Relaxed structures: P-3m1 MgCl2(0001) on R-3 CaSnO3(0001)

7 cells of MgCl2(0001) on 3 of CaSnO3(0001), with [1-540] along [10-10]; the film is strained by −0.3% and −0.3% in the plane and +0.1% along its normal. The learned potential PET-MAD placed the film on the substrate, for up to three pairs of terminations. DFT then relaxed up to 6 Å on each side of the interface, with the rest of the substrate held and the rest of the film rigid, and the same atoms of each slab alone.

The interface (24 Ca, 56 Cl, 28 Mg, 72 O and 24 Sn atoms), relaxed in r2SCAN+rVV10:
204
Lattice="0 9.5325 0 -8.2554 -4.7662 0 0 0 56" pbc="T T F"
Ca -5.503 -0.001 7.044
Ca -8.255 4.766 7.044
Ca -2.751 4.766 7.044
O -7.185 -2.998 7.714
O -4.505 -1.811 7.715
O -7.572 0.041 7.712
O -2.069 0.041 7.712
O -4.433 1.768 7.714
O -7.257 2.955 7.715
O -1.753 2.955 7.715
O -4.821 4.807 7.712
O -1.681 6.534 7.714
Sn -8.254 -1.59 8.736
Sn -5.502 3.176 8.736
Sn -2.751 7.942 8.736
Sn -2.751 1.588 8.95
Sn -5.503 6.354 8.95
Sn 0.001 6.354 8.95
O -6.6 -1.765 10.022
O -3.425 -0.07 10.023
O -6.48 1.83 10.02
O -0.977 1.83 10.02
O -3.848 3.001 10.022
O -6.177 4.697 10.023
O -0.673 4.697 10.023
O -3.729 6.596 10.02
O -1.096 7.768 10.022
Ca -5.502 -0.001 10.971
Ca -8.254 4.765 10.971
Ca -2.751 4.765 10.971
Ca -2.752 -1.589 11.849
Ca -5.504 3.178 11.849
Ca 0 3.178 11.849
O -7.294 -3.442 12.786
O -4.838 -1.495 12.786
O -7.131 0.171 12.786
O -1.628 0.171 12.786
O -4.542 1.324 12.786
O -7.589 3.271 12.786
O -2.086 3.271 12.786
O -4.38 4.937 12.786
O -1.79 6.091 12.786
Sn -5.504 -3.178 13.759
Sn -2.752 1.589 13.759
Sn 0 6.355 13.759
Sn -5.504 0 14.14
Sn 0 0 14.14
Sn -2.752 4.766 14.14
O -6.17 -1.683 15.113
O -3.713 0.264 15.113
O -6.628 1.418 15.113
O -1.124 1.418 15.113
O -3.418 3.084 15.113
O -6.465 5.031 15.113
O -0.962 5.031 15.113
O -3.876 6.184 15.113
O -0.666 7.85 15.113
Ca -2.752 -1.589 16.05
Ca -5.504 3.178 16.05
Ca 0 3.178 16.05
Ca -5.504 -3.178 16.933
Ca -2.752 1.589 16.933
Ca 0 6.355 16.933
O -7.589 -3.084 17.871
O -4.38 -1.418 17.871
O -7.294 -0.264 17.871
O -1.79 -0.264 17.871
O -4.838 1.683 17.871
O -7.131 3.348 17.871
O -1.628 3.348 17.871
O -4.542 4.502 17.871
O -2.086 6.449 17.871
Sn -5.504 0 18.844
Sn 0 0 18.844
Sn -2.752 4.766 18.844
Sn -2.752 -1.589 19.224
Sn -5.504 3.178 19.224
Sn 0 3.178 19.224
O -6.465 -1.324 20.198
O -3.876 -0.171 20.198
O -6.17 1.495 20.198
O -0.666 1.495 20.198
O -3.713 3.442 20.198
O -6.628 4.596 20.198
O -1.124 4.596 20.198
O -3.418 6.261 20.198
O -0.962 8.208 20.198
Ca -5.506 -3.179 21.143
Ca -2.749 1.588 21.141
Ca 0.001 6.358 21.142
Ca -5.502 0 21.993
Ca -0.002 0.001 22.014
Ca -2.751 4.769 22.013
O -7.158 -3.004 22.969
O -4.536 -1.802 23.007
O -7.551 0.071 22.991
O -2.074 0.066 22.974
O -4.427 1.737 23.008
O -7.277 2.944 22.98
O -1.774 2.936 22.963
O -4.821 4.835 22.984
O -1.66 6.532 22.976
Sn -0.002 3.176 24.043
Sn -2.746 -1.586 24.062
Sn -5.507 3.183 24.063
Sn -5.509 -3.18 24.268
Sn -2.742 1.592 24.261
Sn -0.003 6.361 24.263
O -6.602 -1.803 25.298
O -3.369 -0.036 25.317
O -0.996 1.827 25.278
O -6.528 1.852 25.31
O -3.821 2.988 25.284
O -6.176 4.728 25.301
O -0.685 4.725 25.265
O -3.764 6.595 25.296
O -1.077 7.746 25.299
Ca -5.492 0.001 25.76
Ca -0.007 0.001 25.928
Ca -2.755 4.773 25.919
Cl -6.349 -2.86 28.583
Cl -5.175 0.548 28.623
Cl -1.633 1.214 28.587
Cl -7.543 3.286 28.592
Cl -3.973 3.971 28.618
Cl -0.477 4.648 28.607
Cl -2.811 7.342 28.621
Mg -0.055 2.593 29.944
Mg -4.775 -1.528 29.983
Mg -7.165 1.23 29.977
Mg -3.575 1.916 29.981
Mg -5.971 4.656 29.965
Mg -2.411 5.332 30.039
Mg -1.258 8.719 29.99
Cl -6.746 -0.813 31.342
Cl -5.566 2.598 31.322
Cl -7.93 -4.21 31.35
Cl -3.221 -0.128 31.357
Cl -2.015 3.261 31.363
Cl -4.398 5.987 31.383
Cl -0.834 6.694 31.387
Cl -6.351 -2.854 34.457
Cl -5.172 0.551 34.457
Cl -1.634 1.232 34.457
Cl -7.531 3.274 34.457
Cl -3.993 3.955 34.457
Cl -0.455 4.636 34.457
Cl -2.813 7.36 34.457
Mg -4.779 -1.492 35.827
Mg -7.138 1.231 35.827
Mg -3.6 1.912 35.827
Mg -0.062 2.593 35.827
Mg -5.958 4.636 35.827
Mg -2.42 5.317 35.827
Mg -1.241 8.721 35.827
Cl -7.924 -4.216 37.197
Cl -6.745 -0.812 37.197
Cl -3.207 -0.131 37.197
Cl -5.565 2.593 37.197
Cl -2.027 3.274 37.197
Cl -4.386 5.997 37.197
Cl -0.848 6.678 37.197
Cl -6.351 -2.854 40.305
Cl -5.172 0.551 40.305
Cl -1.634 1.232 40.305
Cl -7.531 3.274 40.305
Cl -3.993 3.955 40.305
Cl -0.455 4.636 40.305
Cl -2.813 7.36 40.305
Mg -4.779 -1.492 41.675
Mg -7.138 1.231 41.675
Mg -3.6 1.912 41.675
Mg -0.062 2.593 41.675
Mg -5.958 4.636 41.675
Mg -2.42 5.317 41.675
Mg -1.241 8.721 41.675
Cl -7.924 -4.216 43.045
Cl -6.745 -0.812 43.045
Cl -3.207 -0.131 43.045
Cl -5.565 2.593 43.045
Cl -2.027 3.274 43.045
Cl -4.386 5.997 43.045
Cl -0.848 6.678 43.045
Cl -6.346 -2.858 46.14
Cl -5.166 0.547 46.14
Cl -1.628 1.228 46.14
Cl -7.525 3.27 46.14
Cl -3.987 3.951 46.14
Cl -0.449 4.632 46.14
Cl -2.808 7.356 46.14
Mg -4.772 -1.496 47.509
Mg -7.13 1.227 47.509
Mg -3.592 1.908 47.509
Mg -0.054 2.589 47.509
Mg -5.951 4.632 47.509
Mg -2.413 5.313 47.509
Mg -1.234 8.717 47.509
Cl -7.92 -4.219 48.892
Cl -6.74 -0.815 48.892
Cl -3.202 -0.134 48.892
Cl -5.561 2.59 48.892
Cl -2.023 3.27 48.892
Cl -4.382 5.994 48.892
Cl -0.844 6.675 48.892

The strained slab of P-3m1 MgCl2(0001) alone (56 Cl and 28 Mg atoms), relaxed in r2SCAN+rVV10:
84
Lattice="0 9.5325 0 -8.2554 -4.7662 0 0 0 33.6" pbc="T T F"
Cl -6.354 -2.869 6.669
Cl -5.175 0.535 6.669
Cl -1.637 1.216 6.669
Cl -7.533 3.258 6.668
Cl -3.997 3.938 6.671
Cl -0.459 4.62 6.67
Cl -2.816 7.345 6.667
Mg -4.782 -1.506 8.049
Mg -7.141 1.219 8.05
Mg -3.603 1.9 8.048
Mg -0.065 2.58 8.049
Mg -5.963 4.623 8.049
Mg -2.425 5.304 8.049
Mg -1.244 8.708 8.048
Cl -7.926 -4.231 9.419
Cl -6.747 -0.826 9.419
Cl -3.208 -0.145 9.418
Cl -5.567 2.579 9.418
Cl -2.029 3.26 9.418
Cl -4.389 5.983 9.418
Cl -0.851 6.664 9.418
Cl -6.348 -2.871 12.499
Cl -5.168 0.533 12.499
Cl -1.63 1.214 12.499
Cl -7.527 3.257 12.499
Cl -3.989 3.938 12.499
Cl -0.451 4.619 12.499
Cl -2.809 7.342 12.499
Mg -4.775 -1.51 13.869
Mg -7.134 1.214 13.869
Mg -3.596 1.895 13.869
Mg -0.058 2.576 13.869
Mg -5.954 4.618 13.869
Mg -2.416 5.299 13.869
Mg -1.237 8.704 13.869
Cl -7.92 -4.234 15.239
Cl -6.741 -0.829 15.239
Cl -3.203 -0.148 15.239
Cl -5.561 2.575 15.239
Cl -2.023 3.256 15.239
Cl -4.382 5.98 15.239
Cl -0.844 6.661 15.239
Cl -6.348 -2.871 18.347
Cl -5.168 0.533 18.347
Cl -1.63 1.214 18.347
Cl -7.527 3.257 18.347
Cl -3.989 3.938 18.347
Cl -0.451 4.619 18.347
Cl -2.809 7.342 18.347
Mg -4.775 -1.51 19.717
Mg -7.134 1.214 19.717
Mg -3.596 1.895 19.717
Mg -0.058 2.576 19.717
Mg -5.954 4.618 19.717
Mg -2.416 5.299 19.717
Mg -1.237 8.704 19.717
Cl -7.92 -4.234 21.087
Cl -6.741 -0.829 21.087
Cl -3.203 -0.148 21.087
Cl -5.561 2.575 21.087
Cl -2.023 3.256 21.087
Cl -4.382 5.98 21.087
Cl -0.844 6.661 21.087
Cl -6.342 -2.875 24.182
Cl -5.162 0.529 24.182
Cl -1.624 1.21 24.182
Cl -7.521 3.253 24.182
Cl -3.983 3.934 24.182
Cl -0.445 4.615 24.182
Cl -2.804 7.338 24.182
Mg -4.768 -1.514 25.551
Mg -7.126 1.21 25.551
Mg -3.588 1.891 25.551
Mg -0.05 2.572 25.551
Mg -5.947 4.614 25.551
Mg -2.409 5.295 25.551
Mg -1.23 8.7 25.551
Cl -7.916 -4.237 26.933
Cl -6.736 -0.832 26.933
Cl -3.198 -0.151 26.933
Cl -5.557 2.572 26.933
Cl -2.019 3.253 26.933
Cl -4.378 5.976 26.933
Cl -0.84 6.657 26.933
